Relaxed structures: R-3m KNdTe2(0001) on R-3m KErTe2(0001)

2 cells of KNdTe2(0001) on 2 of KErTe2(0001), with [11-20] along [11-20]; the film is strained by −3.6% and −3.6% in the plane and +3.3% along its normal. The learned potential PET-MAD placed the film on the substrate, for up to three pairs of terminations. DFT then relaxed up to 6 Å on each side of the interface, with the rest of the substrate held and the rest of the film rigid, and the same atoms of each slab alone.

The interface (6 Er, 12 K, 6 Nd and 24 Te atoms), relaxed in r2SCAN+rVV10:
48
Lattice="-2.2142 3.8352 0 -6.6427 -3.8352 0 0 0 64" pbc="T T F"
K -4.441 -0.012 7.498
Te -6.676 -1.3 9.499
Te -4.392 2.575 9.5
Er -6.66 1.267 11.23
Er -2.201 1.282 11.247
Te -4.428 0 12.966
Te 0 0 12.966
K -6.643 -1.278 15.32
K -2.214 -1.278 15.32
Te -4.428 -2.557 17.674
Te -2.214 1.278 17.674
Er -4.428 0 19.373
Er 0 0 19.373
Te -6.643 -1.278 21.073
Te -2.214 -1.278 21.073
K -4.428 -2.557 23.427
K -2.214 1.278 23.427
Te -4.428 0 25.781
Te 0 0 25.781
Er -6.642 -1.278 27.478
Er -2.213 -1.278 27.478
Te -6.64 1.279 29.173
Te -2.212 1.279 29.173
K -8.852 0.002 31.535
K -4.423 0 31.535
Te -6.635 -1.277 33.878
Te -4.42 2.558 33.878
Nd -6.633 1.28 35.721
Nd -2.205 1.28 35.721
Te -8.847 0.003 37.564
Te -4.418 0.003 37.564
K -6.634 -1.278 39.9
K -4.419 2.558 39.9
Te -6.634 1.278 42.237
Te -2.206 1.278 42.237
Nd -8.847 0.002 44.09
Nd -4.419 0.002 44.09
Te -6.633 -1.276 45.947
Te -4.418 2.559 45.947
K -6.634 1.279 48.282
K -2.205 1.279 48.282
Te -8.849 -0.001 50.62
Te -4.42 -0.001 50.62
Nd -6.621 -1.273 52.518
Nd -4.43 2.55 52.498
Te -6.588 1.306 54.405
Te -2.244 1.257 54.413
K -8.828 0.011 56.397

The strained slab of R-3m KNdTe2(0001) alone (6 K, 6 Nd and 12 Te atoms), relaxed in r2SCAN+rVV10:
24
Lattice="-2.2142 3.8352 0 -6.6427 -3.8352 0 0 0 38.4" pbc="T T F"
K -2.212 3.831 7.021
Te -6.581 -1.248 8.986
Te -4.459 2.534 8.976
Nd -2.212 1.275 10.808
Nd -6.615 1.289 10.855
Te -8.841 0.004 12.673
Te -4.412 0.004 12.673
K -6.628 -1.276 15.009
K -4.414 2.559 15.009
Te -6.629 1.279 17.346
Te -2.2 1.279 17.346
Nd -8.842 0.003 19.2
Nd -4.413 0.003 19.2
Te -6.627 -1.274 21.056
Te -4.412 2.561 21.056
K -6.628 1.281 23.392
K -2.199 1.281 23.392
Te -8.843 0.001 25.729
Te -4.414 0.001 25.729
Nd -6.615 -1.271 27.627
Nd -4.425 2.552 27.607
Te -6.583 1.307 29.514
Te -2.238 1.259 29.521
K -8.823 0.012 31.506
